Relaxed point defects in Al2CS (I-42d)

Each is one defect in a periodic cell, named by the atoms that it adds and removes. Nearby atoms may have rearranged, and its site needn't be the most stable one. Unless it was free, the lattice is the bulk crystal's, which may come from another functional.

Ag in place of one Al atom (AgAl31C16S16, charge -2), loosely relaxed in r2SCAN:
64
Lattice="-10.0302 0 0 0 -10.0302 0 -5.0151 -5.0151 9.6797" pbc="T T T"
C -4.998 -0.007 0.001
Ag -9.326 -8.776 1.215
Al -4.109 -8.778 1.205
Al -5.884 -6.277 1.168
Al -0.858 -6.279 1.213
Al -9.14 -3.763 1.205
Al -4.118 -3.763 1.207
Al -5.884 -1.248 1.241
Al -0.855 -1.244 1.198
S -2.498 -10.028 2.435
C -4.999 -7.519 2.409
S -7.498 -5.011 2.419
S -2.532 -4.986 2.415
C -10.016 -2.511 2.424
C -4.991 -2.523 2.424
S -7.415 -10.104 2.472
C -10.16 -7.316 2.606
Al -3.748 -11.654 3.626
Al -8.736 -11.636 3.605
Al -6.277 -8.432 3.59
Al -3.758 -6.628 3.625
Al -11.275 -3.393 3.625
Al -6.257 -3.391 3.624
Al -11.307 -8.358 3.671
Al -8.779 -6.614 3.661
C -12.525 -12.535 4.845
S -10.021 -10.028 4.833
S -4.991 -10.043 4.839
C -7.502 -7.532 4.83
C -7.511 -2.516 4.84
C -2.551 -7.511 4.879
S -10.04 -4.968 4.876
S -5.01 -5.011 4.851
Al -11.632 -11.278 6.049
Al -6.617 -11.292 6.039
Al -8.395 -8.784 6.032
Al -11.651 -6.261 6.049
Al -6.636 -6.281 6.042
Al -8.424 -3.751 6.036
Al -3.41 -8.787 6.056
Al -3.38 -3.754 6.062
C -12.526 -10.025 7.25
C -7.509 -10.037 7.247
S -5.025 -7.574 7.219
S -10.025 -7.529 7.244
C -7.565 -5.031 7.212
S -10.003 -12.525 7.252
S -5.007 -12.542 7.261
C -12.516 -5.01 7.262
Al -6.289 -14.216 8.42
Al -13.792 -5.928 8.43
Al -11.29 -14.139 8.498
Al -13.749 -10.935 8.484
Al -8.76 -10.917 8.466
Al -11.273 -9.149 8.465
Al -6.259 -9.147 8.466
Al -8.771 -5.912 8.465
C -5.139 -5.222 9.487
S -12.426 -12.468 9.615
S -7.511 -12.546 9.659
C -15.029 -10.032 9.667
C -10.005 -10.018 9.667
S -7.549 -7.554 9.678
S -12.515 -7.532 9.673

Ag in place of one Al atom (AgAl31C16S16, atomic moments summing to 1.2 μB), loosely relaxed in r2SCAN:
64
Lattice="-10.0302 0 0 0 -10.0302 0 -5.0151 -5.0151 9.6797" pbc="T T T"
C -5.006 -0.005 0.003
Ag -9.224 -8.766 1.203
Al -4.123 -8.778 1.204
Al -5.885 -6.269 1.189
Al -0.907 -6.226 1.172
Al -9.13 -3.765 1.205
Al -4.117 -3.761 1.209
Al -5.884 -1.254 1.232
Al -0.896 -1.291 1.245
S -2.491 -10.03 2.427
C -5.005 -7.523 2.41
S -7.503 -5.012 2.419
S -2.51 -5.005 2.422
C -10.01 -2.525 2.432
C -4.992 -2.521 2.422
S -7.451 -10.108 2.476
C -10.17 -7.334 2.578
Al -8.74 -11.663 3.625
Al -3.754 -11.661 3.634
Al -6.265 -8.43 3.603
Al -3.765 -6.632 3.623
Al -11.278 -3.392 3.631
Al -6.251 -3.393 3.631
Al -11.319 -8.437 3.693
Al -8.747 -6.581 3.678
C -12.526 -12.538 4.844
S -10.015 -10.036 4.832
S -4.996 -10.037 4.84
C -7.503 -7.534 4.828
S -5.004 -5.016 4.848
C -7.506 -2.524 4.847
C -2.532 -7.504 4.862
S -10.041 -4.996 4.857
Al -6.625 -11.287 6.038
Al -8.396 -8.779 6.038
Al -3.396 -8.786 6.047
Al -6.63 -6.274 6.033
Al -8.413 -3.757 6.041
Al -11.641 -11.285 6.052
Al -11.641 -6.268 6.056
Al -3.38 -3.758 6.054
C -12.523 -10.02 7.247
C -7.512 -10.034 7.247
S -10.021 -7.527 7.249
S -5.023 -7.546 7.231
C -7.551 -5.037 7.227
S -10.015 -12.537 7.254
S -5.001 -12.537 7.261
C -12.52 -5.01 7.263
Al -6.306 -14.136 8.392
Al -13.766 -5.965 8.407
Al -11.282 -14.148 8.486
Al -13.762 -10.908 8.465
Al -8.767 -10.913 8.455
Al -11.271 -9.146 8.461
Al -6.265 -9.146 8.458
Al -8.78 -5.907 8.467
C -5.148 -5.196 9.512
S -12.477 -12.468 9.621
S -7.509 -12.542 9.665
C -15.03 -10.016 9.659
C -10.007 -10.021 9.669
S -12.522 -7.529 9.677
S -7.519 -7.53 9.67

Ag in place of one Al atom (AgAl31C16S16, charge +2), loosely relaxed in r2SCAN:
64
Lattice="-10.0302 0 0 0 -10.0302 0 -5.0151 -5.0151 9.6797" pbc="T T T"
S -2.518 -7.528 0.001
S -7.521 -2.521 0.019
S -2.501 -2.508 0.004
C -5.012 -0.012 0.02
Al -0.949 -6.21 1.15
Al -4.141 -8.786 1.218
Ag -9.178 -8.743 1.193
Al -5.877 -6.26 1.237
Al -9.144 -3.771 1.218
Al -4.122 -3.771 1.238
Al -5.883 -1.273 1.232
Al -0.915 -1.313 1.303
S -2.514 -10.047 2.435
C -5.01 -7.532 2.426
S -7.521 -5.026 2.426
S -2.512 -5.016 2.437
C -5.007 -2.531 2.44
S -7.468 -10.127 2.476
C -10.185 -7.402 2.516
C -10.014 -2.543 2.456
Al -8.751 -11.683 3.649
Al -6.26 -8.436 3.624
Al -3.769 -6.635 3.628
Al -3.77 -11.679 3.661
Al -11.326 -8.519 3.703
Al -8.738 -6.6 3.681
Al -11.284 -3.406 3.651
Al -6.259 -3.41 3.655
C -7.512 -7.547 4.838
S -10.014 -10.052 4.852
S -5.007 -10.038 4.857
C -12.544 -7.507 4.857
S -10.045 -5.036 4.854
S -5.01 -5.029 4.855
C -12.533 -2.522 4.857
C -7.512 -2.531 4.868
Al -3.396 -8.801 6.047
Al -6.629 -6.278 6.041
Al -11.648 -11.302 6.063
Al -6.634 -11.289 6.054
Al -8.408 -8.783 6.06
Al -11.637 -6.279 6.078
Al -8.412 -3.769 6.055
Al -3.395 -3.77 6.06
C -7.547 -5.048 7.25
S -10.031 -12.55 7.269
S -5.002 -12.537 7.269
C -12.524 -10.025 7.252
C -7.518 -10.032 7.26
S -10.02 -7.527 7.27
S -5.018 -7.514 7.259
C -12.53 -5.01 7.28
Al -6.321 -14.087 8.403
Al -13.745 -5.972 8.441
Al -11.269 -14.17 8.491
Al -13.796 -10.887 8.456
Al -8.775 -10.924 8.455
Al -11.282 -9.14 8.466
Al -6.276 -9.141 8.468
Al -8.783 -5.914 8.493
S -12.498 -12.439 9.628
C -5.15 -5.128 9.595
C -10.015 -10.022 9.672
C -5.014 -10.01 9.666

Ag in place of one Al atom (AgAl31C16S16, charge -1, atomic moments summing to 0.6 μB), loosely relaxed in r2SCAN:
64
Lattice="-10.0302 0 0 0 -10.0302 0 -5.0151 -5.0151 9.6797" pbc="T T T"
S -7.515 -2.514 0.014
S -2.523 -2.532 0.01
C -5.002 -0.016 0.011
Ag -9.15 -8.769 1.248
Al -4.127 -8.786 1.218
Al -5.879 -6.273 1.187
Al -0.904 -6.273 1.197
Al -9.15 -3.772 1.22
Al -4.115 -3.77 1.222
Al -5.873 -1.268 1.246
Al -0.899 -1.258 1.252
C -5.007 -7.526 2.423
S -7.516 -5.03 2.426
S -2.529 -5.001 2.431
C -10.025 -2.519 2.441
C -4.992 -2.538 2.439
S -7.397 -10.141 2.502
S -2.515 -10.036 2.453
C -10.205 -7.381 2.566
Al -8.745 -11.657 3.628
Al -6.265 -8.442 3.614
Al -8.787 -6.644 3.649
Al -3.77 -6.633 3.64
Al -11.286 -3.401 3.641
Al -6.262 -3.406 3.636
Al -3.762 -11.667 3.651
Al -11.346 -8.403 3.695
S -10.03 -10.035 4.839
C -7.515 -7.545 4.83
C -12.533 -12.544 4.862
S -4.998 -10.043 4.871
C -2.56 -7.512 4.894
S -10.051 -5.011 4.859
S -5.017 -5.021 4.864
C -7.514 -2.531 4.852
Al -8.405 -8.791 6.042
Al -6.647 -6.285 6.041
Al -8.427 -3.773 6.035
Al -11.644 -11.282 6.063
Al -6.629 -11.301 6.052
Al -3.415 -8.779 6.083
Al -11.662 -6.27 6.07
Al -3.389 -3.762 6.074
S -10.007 -12.54 7.246
C -7.567 -5.043 7.226
S -5.014 -12.549 7.281
C -12.532 -10.024 7.264
C -7.515 -10.038 7.256
S -10.031 -7.532 7.255
S -5.037 -7.535 7.268
C -12.525 -5.01 7.283
Al -6.328 -14.173 8.424
Al -11.272 -14.145 8.493
Al -13.759 -10.929 8.491
Al -8.774 -10.916 8.464
Al -6.27 -9.153 8.479
Al -11.279 -9.148 8.477
Al -13.785 -5.914 8.465
Al -8.779 -5.921 8.475
S -12.409 -12.461 9.599
C -5.171 -5.167 9.555
S -7.531 -12.548 9.669
C -15.039 -10.038 9.679
C -10.007 -10.016 9.677

Ag in place of one Al atom (AgAl31C16S16, charge +1, atomic moments summing to 0.6 μB), loosely relaxed in r2SCAN:
64
Lattice="-10.0302 0 0 0 -10.0302 0 -5.0151 -5.0151 9.6797" pbc="T T T"
S -7.52 -2.515 0.019
S -2.503 -2.512 0.007
C -5.008 -0.015 0.015
Ag -9.149 -8.754 1.225
Al -4.141 -8.786 1.217
Al -5.88 -6.266 1.217
Al -0.943 -6.223 1.155
Al -9.145 -3.77 1.217
Al -4.116 -3.772 1.229
Al -5.876 -1.274 1.236
Al -0.921 -1.296 1.297
S -2.518 -10.04 2.444
C -5.01 -7.529 2.424
S -7.523 -5.031 2.422
S -2.515 -5.016 2.435
C -4.999 -2.537 2.437
S -7.442 -10.136 2.484
C -10.208 -7.404 2.522
C -10.018 -2.534 2.451
Al -8.748 -11.679 3.643
Al -6.257 -8.439 3.623
Al -3.772 -6.636 3.636
Al -11.286 -3.403 3.647
Al -6.259 -3.408 3.646
Al -3.767 -11.679 3.658
Al -11.343 -8.484 3.711
Al -8.749 -6.612 3.669
S -10.019 -10.047 4.845
C -7.512 -7.547 4.833
S -10.047 -5.035 4.847
S -5.004 -10.041 4.864
C -2.533 -7.51 4.873
S -5.011 -5.026 4.858
C -12.533 -2.521 4.86
C -7.51 -2.534 4.861
Al -6.634 -6.278 6.039
Al -8.414 -3.77 6.047
Al -11.65 -11.294 6.064
Al -6.634 -11.292 6.052
Al -8.407 -8.785 6.052
Al -3.4 -8.788 6.066
Al -11.647 -6.278 6.076
Al -3.391 -3.767 6.067
C -7.55 -5.045 7.244
S -10.02 -12.549 7.255
S -5.005 -12.54 7.275
C -12.527 -10.024 7.258
C -7.517 -10.033 7.257
S -10.024 -7.53 7.266
S -5.027 -7.512 7.275
C -12.524 -5.01 7.281
Al -6.329 -14.1 8.408
Al -11.263 -14.159 8.486
Al -13.779 -10.902 8.469
Al -8.778 -10.915 8.454
Al -11.282 -9.143 8.471
Al -6.274 -9.146 8.47
Al -13.751 -5.946 8.452
Al -8.782 -5.917 8.483
S -12.469 -12.46 9.615
C -5.164 -5.13 9.592
S -7.537 -12.542 9.677
C -10.014 -10.022 9.675
C -5.01 -10.019 9.668
